Relaxed surfaces of CdZn3Sb8 (C2)

Miller indices refer to the conventional cell with roughly a = 8.5 Å, b = 8.5 Å, c = 21.4 Å, beta = 90.2°. A slab's termination, or an adsorbate's site, needn't be the most stable one. Unless it was free, the lattice is the bulk crystal's, which may come from another functional.

A (001) slab (2 Cd, 16 Sb and 6 Zn atoms), relaxed in r2SCAN:
24
Lattice="6.0069 0 0 -0.0171 6.0069 0 0 0 33.8541" pbc="T T F"
Sb 1.832 1.091 6.996
Zn 3.603 5.367 7.789
Sb 2.868 3.02 8.754
Sb 5.956 5.911 8.822
Zn 0.9 3.877 10.301
Sb 4.986 2.004 10.399
Sb 2.035 4.932 12.448
Zn 3.929 0.854 12.534
Sb 5.917 5.885 14.014
Sb 3.112 2.845 14.072
Sb 1.073 1.844 15.677
Cd 5.134 3.849 15.79
Cd 2.155 0.862 18.064
Sb 4.149 4.929 18.177
Sb 0.121 0.074 19.84
Sb 3.154 2.887 19.782
Zn 5.147 2.076 21.321
Sb 1.064 3.958 21.406
Sb 4 1.015 23.455
Zn 2.116 5.096 23.554
Sb 0.096 0.034 25.032
Sb 2.978 3.13 25.1
Zn 0.633 2.389 26.065
Sb 4.904 4.171 26.858

A (201) slab (6 Cd, 48 Sb and 18 Zn atoms), relaxed in r2SCAN:
72
Lattice="8.5071 0 0 4.2536 21.91 0 0 0 26.5636" pbc="T T F"
Sb 7.983 11.705 7.459
Sb 8.347 3.743 7.563
Sb 6.495 7.554 7.58
Sb 2.152 5.323 7.815
Sb 4.324 3.809 8.089
Zn 5.468 11.504 8.222
Sb 8.93 20.703 8.27
Sb 4.399 9.159 8.569
Sb 8.499 9.147 8.776
Zn 6.512 5.234 8.873
Zn 2.26 7.729 9.051
Cd 3.565 1.22 9.157
Cd 11.395 21.56 9.156
Sb 0.627 1.636 9.271
Sb 4.249 13.646 9.342
Sb 8.609 13.57 9.518
Zn 10.646 15.209 9.672
Zn 6.373 17.638 10.185
Sb 4.181 19.082 10.389
Sb 6.379 15.055 10.523
Sb 8.449 19.151 10.591
Zn 5.07 9.759 11.044
Sb 10.607 17.346 11.203
Sb 7.721 10.004 11.329
Sb 6.395 4.479 11.468
Sb 3.517 11.892 11.491
Zn 9.376 12.056 11.547
Sb 4.175 2.692 11.649
Sb 2.169 6.561 11.561
Sb 8.544 2.722 11.83
Zn 2.161 4.089 12.616
Sb 4.382 7.897 12.757
Sb 8.524 7.794 12.887
Sb 4.831 20.261 12.907
Cd 7.644 20.42 13.019
Zn 6.385 14.803 13.182
Zn 6.381 6.292 13.38
Cd 7.647 0.676 13.547
Sb 4.835 0.832 13.657
Sb 8.526 13.301 13.677
Sb 4.385 13.198 13.805
Zn 10.667 17.006 13.948
Sb 8.543 18.373 14.734
Sb 4.174 18.402 14.917
Zn 9.374 9.038 15.017
Sb 10.678 14.534 15.004
Sb 3.513 9.205 15.071
Sb 6.394 16.615 15.094
Sb 7.723 11.092 15.235
Sb 2.103 3.75 15.361
Zn 5.071 11.336 15.518
Sb 8.451 1.945 15.975
Sb 6.375 6.041 16.04
Sb 4.183 2.013 16.174
Zn 6.375 3.458 16.38
Zn 2.137 5.886 16.891
Sb 8.606 7.524 17.046
Sb 4.245 7.452 17.219
Sb 9.133 19.458 17.294
Cd 12.07 19.877 17.407
Cd 7.14 21.445 17.406
Zn 10.767 13.367 17.513
Zn 6.51 15.86 17.689
Sb 8.498 11.949 17.789
Sb 4.398 11.935 17.992
Sb 0.422 0.393 18.295
Zn 5.468 9.591 18.34
Sb 4.324 17.289 18.476
Sb 10.66 15.773 18.748
Sb 6.491 13.541 18.982
Sb 8.345 17.348 19.001
Sb 7.983 9.388 19.106

A (11-3) slab (6 Cd, 48 Sb and 18 Zn atoms), relaxed in r2SCAN with the first 28 atoms held:
72
Lattice="6.0069 0 0 -0.0292 28.069 0 0 0 28.1324" pbc="T T F"
Zn 3.873 27.411 11.557
Sb 5.863 25.636 11.74
Sb 2.882 11.915 11.791
Cd 0.859 9.955 12.124
Zn 2.066 14.373 12.326
Zn 0.867 2.998 12.437
Sb 1.847 7.432 12.833
Sb 3.077 19.697 12.818
Sb 5.891 5.419 13.023
Zn 5.082 18.001 13.172
Sb 3.986 22.284 13.439
Sb 4.922 11.331 13.588
Sb 3.94 15.681 13.75
Sb 0.058 13.869 14.024
Sb 3.048 27.528 14.073
Sb 0.912 25.728 14.389
Sb 2.01 2.048 14.627
Sb 0.985 19.134 14.677
Zn 2.069 23.41 14.943
Sb 0.065 21.716 15.301
Sb 2.841 7.518 15.428
Sb 4.93 5.585 15.654
Zn 5.038 27.037 15.787
Cd 3.841 10.134 15.877
Zn 3.885 3.203 16.159
Sb 5.876 1.428 16.341
Sb 2.865 15.776 16.393
Cd 0.842 13.816 16.725
Sb 3.112 7.861 6.814
Sb 1.958 3.286 8.042
Cd 1.296 6.031 7.968
Sb 2.904 15.907 8.023
Zn 2.318 9.927 8.13
Sb 5.545 1.752 8.247
Sb 4.071 18.393 8.673
Zn 0.848 27.75 8.821
Sb 4.917 7.324 8.894
Sb 3.986 11.77 9.144
Zn 4.742 14.372 9.069
Sb 3.136 23.43 9.344
Sb 0.03 9.877 9.438
Sb 1.003 15.297 10.102
Zn 2.164 19.294 10.226
Sb 2.155 26.009 10.159
Sb 1.227 21.759 10.34
Sb 2.754 3.615 10.706
Sb 0.015 17.845 10.696
Sb 4.907 1.742 11.019
Cd 3.834 6.199 11.241
Zn 5.154 23.146 11.215
Zn 2.131 18.261 16.904
Zn 0.84 6.888 17.046
Sb 3.014 23.561 17.414
Sb 1.839 11.303 17.514
Sb 5.832 9.297 17.667
Sb 4.212 19.67 17.763
Zn 5.159 22.118 17.884
Sb 4.011 26.098 18.029
Sb 5.072 15.494 18.097
Sb 3.027 3.316 18.646
Sb 0.132 18.055 18.806
Sb 0.956 1.464 18.982
Zn 1.73 26.963 19.063
Sb 1.942 5.89 19.224
Sb 1.073 22.974 19.437
Cd 3.886 13.515 19.584
Zn 5.296 3.293 19.982
Sb 5.899 25.441 20.113
Zn 4.222 6.96 20.161
Sb 2.605 11.202 20.242
Sb 4.925 9.502 20.309
Sb 0.042 5.39 21.249

A (113) slab (6 Cd, 48 Sb and 18 Zn atoms), relaxed in r2SCAN with the first 26 atoms held:
72
Lattice="6.0069 0 0 0.0736 28.0404 0 0 0 27.8375" pbc="T T F"
Sb 3.202 27.656 11.435
Sb 0.161 13.749 11.796
Zn 2.169 15.51 11.995
Zn 2.206 22.224 12.138
Cd 0.945 11.08 12.216
Sb 5.96 5.547 12.513
Sb 1.105 17.883 12.488
Sb 3.197 19.811 12.718
Cd 3.927 7.416 13.049
Sb 4.999 2.985 13.137
Sb 4.043 14.336 13.532
Sb 5.008 9.879 13.827
Sb 6 25.767 13.77
Sb 2.968 11.751 14.088
Sb 2.135 27.563 14.081
Sb 1.049 23.175 14.324
Sb 1.915 6.086 14.462
Zn 0.918 1.845 14.634
Sb 2.91 3.545 15
Sb 0.185 17.719 15.139
Sb 4.106 19.652 15.373
Zn 4.01 26.257 15.486
Zn 5.185 15.311 15.715
Zn 5.175 22.027 15.857
Sb 3.185 23.801 16.041
Sb 0.144 9.894 16.402
Sb 5.831 17.956 6.725
Sb 0.129 9.325 7.621
Sb 1.111 21.828 7.826
Cd 0.735 15.672 7.914
Zn 1.772 19.265 7.955
Sb 3.478 23.45 7.967
Sb 4.892 6.901 8.342
Zn 2.149 25.528 8.552
Cd 4.256 11.039 8.753
Sb 4.065 18.24 8.924
Sb 5.853 1.826 9.078
Sb 5.07 13.751 9.168
Sb 3.045 15.636 9.509
Sb 1.873 10 9.792
Zn 0.828 6.033 9.88
Sb 0.856 27.266 9.915
Sb 1.718 3.54 10.091
Sb 2.964 7.502 10.377
Sb 0.276 21.556 10.491
Sb 4.138 23.441 10.725
Zn 3.82 2.12 10.919
Zn 5.21 19.184 11.104
Zn 5.117 25.798 11.297
Zn 2.071 11.748 16.56
Zn 2.189 18.372 16.748
Cd 0.864 7.197 16.86
Sb 1.109 14.111 17.147
Sb 6.001 1.705 17.162
Sb 3.254 15.999 17.357
Sb 4.997 27.222 17.73
Cd 3.727 3.247 17.803
Sb 4.603 5.935 17.879
Sb 3.835 10.292 17.961
Sb 6.016 21.918 18.346
Sb 2.08 23.763 18.674
Zn 1.255 26.318 18.761
Sb 2.893 7.736 18.934
Sb 1.09 19.352 18.937
Zn 5.106 12.071 19.293
Sb 1.733 2.138 19.378
Zn 3.75 21.954 19.683
Sb 0.437 14.134 19.904
Zn 4.812 18.302 19.877
Sb 3.129 27.746 19.871
Sb 4.087 15.772 20.025
Sb 2.983 19.869 20.961
